Relaxed crystal structures

Si3P4 (I-42m), no spin, relaxed in r2SCAN:
{"group": "I-42m", "cell": {"a": 5.109, "c": 10.228}, "sites": [["Si", "2a", 0, 0, 0], ["Si", "4d", 0, 0.5, 0.25], ["P", "8i", 0.2656, 0.2656, 0.1158]]}

GeSi2P4 (I-4), relaxed in r2SCAN:
{"group": "I-4", "cell": {"a": 5.174, "c": 10.25}, "sites": [["Ge", "2a", 0, 0, 0], ["Si", "2b", 0, 0, 0.5], ["Si", "2c", 0, 0.5, 0.25], ["P", "8g", 0.2584, 0.2277, 0.3629]]}

NaSiBO4 (I-4), no spin, relaxed in r2SCAN:
{"group": "I-4", "cell": {"a": 4.696, "c": 6.799}, "sites": [["Na", "2a", 0, 0, 0], ["Si", "2b", 0, 0, 0.5], ["B", "2c", 0, 0.5, 0.25], ["O", "8g", 0.1152, 0.2653, 0.3692]]}

MgP2N4 (I-4), relaxed in r2SCAN:
{"group": "I-4", "cell": {"a": 4.611, "c": 7.098}, "sites": [["Mg", "2a", 0, 0, 0], ["P", "2b", 0, 0, 0.5], ["P", "2c", 0, 0.5, 0.25], ["N", "8g", 0.1612, 0.2521, 0.3753]]}

ArSi2O4 (F-43m), relaxed in r2SCAN:
{"group": "F-43m", "cell": {"a": 7.45}, "sites": [["Ar", "4a", 0, 0, 0], ["Si", "4b", 0.5, 0.5, 0.5], ["Si", "4c", 0.25, 0.25, 0.25], ["O", "16e", 0.3751, 0.3751, 0.3751]]}

BeB2O4 (I-4), no spin, relaxed in r2SCAN:
{"group": "I-4", "cell": {"a": 3.757, "c": 6.855}, "sites": [["Be", "2a", 0, 0, 0], ["B", "2b", 0, 0, 0.5], ["B", "2c", 0, 0.5, 0.25], ["O", "8g", 0.2002, 0.2613, 0.3795]]}

BeB2Se4 (I-4), relaxed in r2SCAN:
{"group": "I-4", "cell": {"a": 5.007, "c": 9.527}, "sites": [["Be", "2a", 0, 0, 0], ["B", "2b", 0, 0, 0.5], ["B", "2c", 0, 0.5, 0.25], ["Se", "8g", 0.2309, 0.2416, 0.3698]]}

BeB2Te4 (I-4), no spin, relaxed in r2SCAN:
{"group": "I-4", "cell": {"a": 5.474, "c": 10.544}, "sites": [["Be", "2a", 0, 0, 0], ["B", "2b", 0, 0, 0.5], ["B", "2c", 0, 0.5, 0.25], ["Te", "8g", 0.2352, 0.2392, 0.3692]]}
